Relaxed structures: Fm-3m KF(100) on Pna21 ZnGeN2(010)

2 cells of KF(100) on 1 of ZnGeN2(010), with [010] along [001]; the film is strained by +3.1% and −1.8% in the plane and +0.1% along its normal. The learned potential PET-MAD placed the film on the substrate, for up to three pairs of terminations. DFT then relaxed up to 6 Å on each side of the interface, with the rest of the substrate held and the rest of the film rigid, and the same atoms of each slab alone.

The interface (14 F, 12 Ge, 14 K, 24 N and 12 Zn atoms), relaxed in r2SCAN+rVV10:
76
Lattice="5.1819 0 0 0 5.4392 0 0 0 50.4" pbc="T T F"
N 0.705 3.039 7.055
N 3.161 4.91 7.307
Zn 5.066 4.74 7.374
Ge 2.374 3.295 7.463
N 3.169 2.18 8.679
Zn 5.179 2.222 8.734
Ge 2.58 0.425 8.784
N 0.723 0.347 8.889
N 3.314 5.092 10.313
Zn 2.585 3.19 10.441
Ge 5.177 5.018 10.42
N 0.551 3.241 10.493
N 0.561 0.53 11.911
Zn 2.595 0.453 12.015
Ge 0 2.301 12.008
N 3.322 2.36 12.103
N 0.731 3.08 13.521
Ge 2.591 3.138 13.616
Zn 0.004 4.986 13.609
N 3.152 4.909 13.713
N 3.152 2.189 15.121
Ge 2.591 0.418 15.218
Zn 0.004 2.267 15.225
N 0.731 0.36 15.313
N 3.322 5.079 16.731
Zn 2.595 3.172 16.819
Ge 0 5.021 16.826
N 0.561 3.25 16.923
N 0.561 0.53 18.331
Zn 2.595 0.453 18.435
Ge 0 2.301 18.428
N 3.322 2.36 18.523
N 0.731 3.08 19.941
Ge 2.592 3.135 20.035
Zn 0.004 4.984 20.024
N 3.155 4.905 20.118
N 3.152 2.194 21.539
Ge 2.591 0.421 21.607
Zn 0.006 2.263 21.643
N 0.731 0.353 21.725
N 3.324 5.074 23.123
Zn 2.594 3.197 23.284
Ge 5.18 5.024 23.256
N 0.577 3.269 23.393
Zn 2.496 0.676 24.605
N 0.568 0.536 24.731
Ge 5.034 2.219 24.732
N 3.289 2.38 24.937
F 0.389 2.717 26.564
K 0.214 5.315 27.263
K 2.828 2.746 27.419
F 2.809 5.43 27.648
K 0.255 2.641 30.139
F 2.848 2.668 30.147
F 0.243 5.358 30.109
K 2.834 5.388 30.132
F 0.249 2.651 32.763
K 2.84 2.651 32.763
K 0.249 5.37 32.763
F 2.84 5.37 32.763
K 0.249 2.651 35.403
F 2.84 2.651 35.403
F 0.249 5.37 35.403
K 2.84 5.37 35.403
F 0.249 2.651 38.043
K 2.84 2.651 38.043
K 0.249 5.37 38.043
F 2.84 5.37 38.043
K 0.258 2.659 40.685
F 2.844 2.652 40.696
F 0.253 5.372 40.696
K 2.849 5.378 40.685
F 0.248 2.648 43.305
K 2.839 2.651 43.327
K 0.248 5.371 43.327
F 2.839 5.368 43.305

The strained slab of Fm-3m KF(100) alone (14 F and 14 K atoms), relaxed in r2SCAN+rVV10:
28
Lattice="5.1819 0 0 0 5.4392 0 0 0 30.24" pbc="T T F"
F 0.248 2.639 7.214
K 2.839 2.639 7.196
K 0.248 5.359 7.196
F 2.839 5.358 7.214
K 0.248 2.639 9.841
F 2.839 2.639 9.833
F 0.248 5.359 9.833
K 2.839 5.359 9.841
F 0.249 2.639 12.48
K 2.84 2.639 12.48
K 0.249 5.359 12.48
F 2.84 5.359 12.48
K 0.249 2.639 15.12
F 2.84 2.639 15.12
F 0.249 5.359 15.12
K 2.84 5.359 15.12
F 0.249 2.639 17.76
K 2.84 2.639 17.76
K 0.249 5.359 17.76
F 2.84 5.359 17.76
K 0.257 2.647 20.402
F 2.843 2.64 20.413
F 0.252 5.36 20.413
K 2.848 5.367 20.402
F 0.247 2.636 23.022
K 2.839 2.639 23.044
K 0.248 5.359 23.044
F 2.838 5.356 23.022

The interface (14 F, 12 Ge, 14 K, 24 N and 12 Zn atoms), relaxed in r2SCAN+rVV10:
76
Lattice="5.1819 0 0 0 5.4392 0 0 0 50.4" pbc="T T F"
N 3.163 2.27 7.09
N 0.75 0.405 7.372
Zn 5.032 2.155 7.396
Ge 2.498 0.713 7.536
N 3.332 5.062 8.743
Zn 2.579 3.211 8.785
Ge 0.012 5.018 8.841
N 0.553 3.254 8.946
N 0.553 0.531 10.365
Zn 2.589 0.462 10.505
Ge 5.174 2.307 10.465
N 3.313 2.367 10.543
N 0.731 3.08 11.969
Ge 2.591 3.138 12.064
Zn 0.004 4.986 12.057
N 3.152 4.909 12.161
N 3.152 2.189 13.569
Ge 2.591 0.418 13.666
Zn 0.004 2.267 13.673
N 0.731 0.36 13.761
N 3.322 5.079 15.179
Zn 2.595 3.172 15.267
Ge 0 5.021 15.274
N 0.561 3.25 15.371
N 0.561 0.53 16.779
Zn 2.595 0.453 16.883
Ge 0 2.301 16.876
N 3.322 2.36 16.971
N 0.731 3.08 18.389
Ge 2.591 3.138 18.484
Zn 0.004 4.986 18.477
N 3.152 4.909 18.581
N 3.152 2.189 19.989
Ge 2.594 0.417 20.083
Zn 0.003 2.268 20.084
N 0.735 0.366 20.172
N 3.323 5.077 21.591
Zn 2.598 3.172 21.687
Ge 5.181 5.024 21.671
N 0.558 3.251 21.778
N 0.576 0.544 23.178
Zn 2.595 0.466 23.332
Ge 0.012 2.304 23.299
N 3.335 2.334 23.432
Zn 5.053 4.896 24.699
N 0.745 3.114 24.777
Ge 2.542 3.323 24.77
N 3.164 4.97 24.978
F 2.837 2.633 26.64
K 0.182 2.632 27.298
K 2.789 0.104 27.424
F 0.218 5.377 27.598
F 0.232 2.675 30.079
K 2.821 2.707 30.103
K 0.229 5.396 30.101
F 2.821 5.422 30.141
K 0.232 2.692 32.737
F 2.823 2.692 32.737
F 0.232 5.411 32.737
K 2.823 5.411 32.737
F 0.232 2.692 35.377
K 2.823 2.692 35.377
K 0.232 5.411 35.377
F 2.823 5.411 35.377
K 0.232 2.692 38.017
F 2.823 2.692 38.017
F 0.232 5.411 38.017
K 2.823 5.411 38.017
F 0.236 2.693 40.67
K 2.832 2.7 40.659
K 0.241 5.42 40.659
F 2.827 5.413 40.67
K 0.232 2.692 43.301
F 2.822 2.689 43.279
F 0.231 5.409 43.279
K 2.822 5.412 43.301
